Relaxed crystal structures

Bi13O20 (I23), relaxed in HSE06:
{"group": "I23", "cell": {"a": 10.35}, "sites": [["Bi", "2a", 0, 0, 0], ["Bi", "24f", 0.0175, 0.1779, 0.6794], ["O", "8c", 0.1176, 0.1176, 0.1176], ["O", "8c", 0.3132, 0.3132, 0.3132], ["O", "24f", 0.0094, 0.3664, 0.2636]]}

Bi6Cr2O15 (Ccc2), relaxed in HSE06:
{"group": "Ccc2", "cell": {"a": 12.569, "b": 20.053, "c": 6.019}, "sites": [["Bi", "8d", 0.095, 0.2, -0.0011], ["Bi", "8d", 0.1076, 0.0631, 0.3853], ["Bi", "8d", 0.1858, 0.4333, 1], ["Cr", "8d", 0.1293, 0.3395, 0.5501], ["O", "4a", 0, 0, 0.2174], ["O", "8d", 0.0089, 0.1565, 0.2724], ["O", "8d", 0.052, 0.2742, 0.5716], ["O", "8d", 0.0629, 0.4069, 0.5794], ["O", "8d", 0.1535, 0.0969, 0.0505], ["O", "8d", 0.1908, 0.3401, 0.3127], ["O", "8d", 0.2164, 0.3379, 0.7575], ["O", "8d", 0.2502, 0.4982, 0.2649]]}

Bi4Mn3ScO12 (C2), relaxed in HSE06:
{"group": "C2", "cell": {"a": 9.579, "b": 5.758, "c": 9.838, "beta": 109.16}, "sites": [["Bi", "4c", 0.1301, 0, 0.369], ["Bi", "4c", 0.1459, 0.5729, 0.8804], ["Mn", "2a", 0, 0.9838, 0], ["Mn", "4c", 0.2442, 0.5397, 0.2526], ["Sc", "2b", 0, 0.5685, 0.5], ["O", "4c", 0.0884, 0.622, 0.3319], ["O", "4c", 0.1125, 0.9468, 0.835], ["O", "4c", 0.1383, 0.1965, 0.1164], ["O", "4c", 0.1428, 0.7302, 0.0871], ["O", "4c", 0.1565, 0.8525, 0.5854], ["O", "4c", 0.1606, 0.3645, 0.6301]]}

CaBi6V4O20 (P-1), relaxed in HSE06:
{"group": "P-1", "cell": {"a": 7.123, "b": 7.963, "c": 9.639, "alpha": 107.28, "beta": 92.49, "gamma": 113.99}, "sites": [["Ca", "1a", 0, 0, 0], ["Bi", "2i", 0.2102, 0.7051, 0.6751], ["Bi", "2i", 0.3507, 0.1302, 0.5294], ["Bi", "2i", 0.4096, 0.7827, 0.056], ["V", "2i", 0.0578, 0.2679, 0.7698], ["V", "2i", 0.3304, 0.3785, 0.2531], ["O", "2i", 0.0575, 0.8045, 0.4062], ["O", "2i", 0.0848, 0.2279, 0.2599], ["O", "2i", 0.1135, 0.8303, 0.1238], ["O", "2i", 0.1763, 0.5225, 0.8384], ["O", "2i", 0.2406, 0.1842, 0.7626], ["O", "2i", 0.3504, 0.9041, 0.8902], ["O", "2i", 0.3451, 0.285, 0.0728], ["O", "2i", 0.364, 0.6139, 0.3076], ["O", "2i", 0.4382, 0.9528, 0.6182], ["O", "2i", 0.4863, 0.6367, 0.6384]]}

SrBi6V4O20 (P-1), relaxed in HSE06:
{"group": "P-1", "cell": {"a": 7.215, "b": 8.02, "c": 9.553, "alpha": 107.4, "beta": 92.2, "gamma": 113.55}, "sites": [["Sr", "1a", 0, 0, 0], ["Bi", "2i", 0.2138, 0.7079, 0.6732], ["Bi", "2i", 0.3461, 0.1249, 0.5269], ["Bi", "2i", 0.4101, 0.7829, 0.0561], ["V", "2i", 0.0552, 0.2749, 0.7648], ["V", "2i", 0.3407, 0.3887, 0.2597], ["O", "2i", 0.0512, 0.7866, 0.4117], ["O", "2i", 0.0996, 0.2478, 0.2702], ["O", "2i", 0.1225, 0.8225, 0.1331], ["O", "2i", 0.1809, 0.5266, 0.8394], ["O", "2i", 0.2242, 0.1769, 0.7576], ["O", "2i", 0.3451, 0.9058, 0.8928], ["O", "2i", 0.3543, 0.2974, 0.078], ["O", "2i", 0.3828, 0.6262, 0.3142], ["O", "2i", 0.4383, 0.9548, 0.6198], ["O", "2i", 0.484, 0.6384, 0.6352]]}

BaBi6V4O20 (P-1), relaxed in HSE06:
{"group": "P-1", "cell": {"a": 7.355, "b": 8.103, "c": 9.528, "alpha": 107.8, "beta": 91.44, "gamma": 113.35}, "sites": [["Ba", "1a", 0, 0, 0], ["Bi", "2i", 0.2217, 0.7076, 0.6711], ["Bi", "2i", 0.3414, 0.118, 0.5258], ["Bi", "2i", 0.4079, 0.7804, 0.0523], ["V", "2i", 0.053, 0.2809, 0.7617], ["V", "2i", 0.352, 0.3991, 0.2658], ["O", "2i", 0.0456, 0.769, 0.4129], ["O", "2i", 0.1164, 0.2714, 0.2807], ["O", "2i", 0.1279, 0.8109, 0.138], ["O", "2i", 0.1879, 0.529, 0.8409], ["O", "2i", 0.2051, 0.1679, 0.7515], ["O", "2i", 0.3468, 0.9045, 0.8928], ["O", "2i", 0.3634, 0.307, 0.083], ["O", "2i", 0.4038, 0.6379, 0.3185], ["O", "2i", 0.4347, 0.9522, 0.6178], ["O", "2i", 0.483, 0.6404, 0.6328]]}
